Relaxed structures from a DFT study of these cases:
- Pt in place of one Ni atom 0.2 Å below the Al/Ni-terminated NiAl(110) surface
- Pt in place of one Ni atom 2.1 Å below the Al/Ni-terminated NiAl(110) surface
- Pt in place of one Ni atom 4.2 Å below the Al/Ni-terminated NiAl(110) surface

They can include metastable forms, forms that only their symmetry keeps from distorting, and reference structures, such as a clean host or a free molecule. Many lattices were held, and may come from another functional. Learned potentials proposed many of the starting structures, and made any amorphous part.

A slab (36 Al, 35 Ni and 1 Pt atoms), relaxed in rev-vdW-DF2 with the first 24 atoms held:
72
Lattice="8.6358 0 0 -2.8786 8.1419 0 0 0 23.7" pbc="T T F"
Ni 0 0 5.5
Al 6.237 0.678 5.5
Ni 3.838 1.357 5.5
Al 1.439 2.035 5.5
Ni -0.96 2.714 5.5
Al 5.277 3.392 5.5
Ni 2.879 4.071 5.5
Al 0.48 4.75 5.5
Ni -1.919 5.428 5.5
Al 4.318 6.106 5.5
Ni 1.919 6.785 5.5
Al -0.48 7.463 5.5
Al 4.318 0 7.535
Ni 1.919 0.678 7.535
Al -0.48 1.357 7.535
Ni 5.757 2.035 7.535
Al 3.358 2.714 7.535
Ni 0.959 3.392 7.535
Al -1.439 4.071 7.535
Ni 4.798 4.75 7.535
Al 2.399 5.428 7.535
Ni 0 6.106 7.535
Al -2.399 6.785 7.535
Ni 3.838 7.463 7.535
Ni 0.001 -0.001 9.563
Al 6.238 0.679 9.567
Ni 3.838 1.356 9.563
Al 1.44 2.035 9.565
Ni -0.959 2.715 9.563
Al 5.277 3.392 9.567
Ni 2.878 4.071 9.563
Al 0.48 4.752 9.572
Ni -1.919 5.428 9.564
Al 4.318 6.106 9.567
Ni 1.92 6.785 9.564
Al -0.479 7.461 9.572
Al 4.319 -0.001 11.599
Ni 1.918 0.684 11.601
Al -0.478 1.358 11.6
Ni 5.758 2.036 11.602
Al 3.359 2.713 11.6
Ni 0.963 3.387 11.601
Al -1.438 4.072 11.599
Ni 4.795 4.749 11.602
Al 2.399 5.429 11.6
Ni 0.001 6.107 11.625
Al -2.396 6.784 11.6
Ni 3.843 7.464 11.602
Al 6.241 0.684 13.633
Ni 3.842 1.351 13.623
Al 1.441 2.036 13.639
Ni -0.96 2.72 13.623
Al 5.276 3.387 13.634
Ni 2.88 4.075 13.622
Al 0.488 4.736 13.629
Ni 6.699 5.419 13.619
Al 4.32 6.106 13.64
Ni 1.939 6.794 13.618
Al -0.485 7.477 13.629
Ni -2.877 8.138 13.623
Ni 1.912 0.693 15.575
Ni 5.758 2.035 15.569
Ni 0.968 3.377 15.575
Ni 4.804 4.736 15.564
Ni 3.834 7.476 15.564
Pt 0.001 6.106 15.688
Al 4.349 0.049 15.804
Al 8.154 1.357 15.764
Al 3.362 2.713 15.764
Al 7.166 4.021 15.804
Al 2.461 5.414 15.798
Al 6.176 6.798 15.799

A slab (36 Al, 35 Ni and 1 Pt atoms), relaxed in rev-vdW-DF2 with the first 24 atoms held:
72
Lattice="8.6358 0 0 -2.8786 8.1419 0 0 0 23.7" pbc="T T F"
Ni 0 0 5.5
Al 6.237 0.678 5.5
Ni 3.838 1.357 5.5
Al 1.439 2.035 5.5
Ni -0.96 2.714 5.5
Al 5.277 3.392 5.5
Ni 2.879 4.071 5.5
Al 0.48 4.75 5.5
Ni -1.919 5.428 5.5
Al 4.318 6.106 5.5
Ni 1.919 6.785 5.5
Al -0.48 7.463 5.5
Al 4.318 0 7.535
Ni 1.919 0.678 7.535
Al -0.48 1.357 7.535
Ni 5.757 2.035 7.535
Al 3.358 2.714 7.535
Ni 0.959 3.392 7.535
Al -1.439 4.071 7.535
Ni 4.798 4.75 7.535
Al 2.399 5.428 7.535
Ni 0 6.106 7.535
Al -2.399 6.785 7.535
Ni 3.838 7.463 7.535
Ni 3.842 1.342 9.548
Ni 1.913 6.799 9.549
Ni -0.001 0 9.566
Al 6.24 0.68 9.572
Al 1.437 2.035 9.573
Ni 7.674 2.715 9.566
Al 5.278 3.393 9.574
Ni 2.878 4.071 9.56
Al 0.478 4.749 9.574
Ni -1.918 5.427 9.566
Al 4.319 6.107 9.573
Al -0.484 7.461 9.572
Al 4.317 0 11.611
Ni 1.919 0.671 11.617
Al -0.477 1.356 11.604
Ni 5.764 2.03 11.617
Al 3.372 2.678 11.556
Ni 0.957 3.39 11.618
Al -1.44 4.071 11.608
Ni 4.799 4.751 11.618
Al 2.384 5.463 11.556
Ni -0.008 6.111 11.617
Al 6.234 6.785 11.605
Ni 3.837 7.47 11.617
Ni -0.001 0 13.637
Ni 3.839 1.361 13.636
Ni -0.943 2.697 13.637
Pt 2.878 4.071 13.644
Ni 6.7 5.444 13.637
Ni 1.917 6.78 13.636
Al 6.231 0.675 13.663
Al 1.411 1.983 13.669
Al 5.343 3.377 13.667
Al 0.413 4.764 13.666
Al 4.346 6.158 13.669
Al -0.475 7.466 13.663
Ni 1.919 0.669 15.609
Ni 5.761 2.031 15.603
Ni 0.953 3.393 15.602
Ni 4.802 4.748 15.602
Ni -0.006 6.11 15.602
Ni 3.836 7.472 15.609
Al 4.317 -0.001 15.778
Al -0.476 1.358 15.799
Al 7.196 4.07 15.795
Al 6.232 6.782 15.797
Al 3.37 2.678 15.885
Al 2.385 5.463 15.884

A slab (36 Al, 35 Ni and 1 Pt atoms), relaxed in rev-vdW-DF2 with the first 24 atoms held:
72
Lattice="8.6358 0 0 -2.8786 8.1419 0 0 0 23.7" pbc="T T F"
Ni 0 0 5.5
Al 6.237 0.678 5.5
Ni 3.838 1.357 5.5
Al 1.439 2.035 5.5
Ni -0.96 2.714 5.5
Al 5.277 3.392 5.5
Ni 2.879 4.071 5.5
Al 0.48 4.75 5.5
Ni -1.919 5.428 5.5
Al 4.318 6.106 5.5
Ni 1.919 6.785 5.5
Al -0.48 7.463 5.5
Al 4.318 0 7.535
Ni 1.919 0.678 7.535
Al -0.48 1.357 7.535
Ni 5.757 2.035 7.535
Al 3.358 2.714 7.535
Ni 0.959 3.392 7.535
Al -1.439 4.071 7.535
Ni 4.798 4.75 7.535
Al 2.399 5.428 7.535
Ni 0 6.106 7.535
Al -2.399 6.785 7.535
Ni 3.838 7.463 7.535
Al 5.291 3.355 9.531
Al 4.304 6.144 9.531
Ni 0.002 0.007 9.567
Al 6.237 0.679 9.588
Ni 3.836 1.35 9.567
Al 1.442 2.037 9.571
Ni -0.953 2.71 9.567
Ni 2.881 4.072 9.578
Al 0.48 4.749 9.575
Ni 6.715 5.427 9.578
Ni 1.912 6.788 9.567
Al -0.483 7.462 9.571
Al 4.32 0.001 11.617
Ni 1.919 0.679 11.621
Al 8.154 1.356 11.617
Ni 5.76 2.037 11.643
Al 3.333 2.655 11.621
Ni 0.983 3.378 11.622
Al -1.369 4.048 11.621
Pt 4.798 4.75 11.637
Al 2.33 5.451 11.621
Ni -0.022 6.121 11.622
Al -2.373 6.844 11.621
Ni 3.836 7.462 11.643
Ni 2.881 4.073 13.648
Ni 6.716 5.426 13.648
Ni -0.002 0.013 13.657
Al 6.237 0.679 13.683
Ni 3.841 1.344 13.657
Al 1.446 2.036 13.67
Ni -0.949 2.706 13.655
Al 5.294 3.352 13.748
Al 0.481 4.75 13.665
Al 4.303 6.148 13.748
Ni 1.91 6.794 13.655
Al -0.485 7.463 13.67
Ni 1.92 0.679 15.6
Ni 5.77 2.005 15.648
Ni 0.964 3.397 15.597
Ni 4.799 4.75 15.629
Ni -0.001 6.103 15.597
Ni 3.828 7.494 15.648
Al -0.465 1.362 15.815
Al 3.358 2.711 15.803
Al -1.435 4.068 15.8
Al 2.397 5.431 15.799
Al -2.396 6.788 15.803
Al 1.428 8.137 15.815
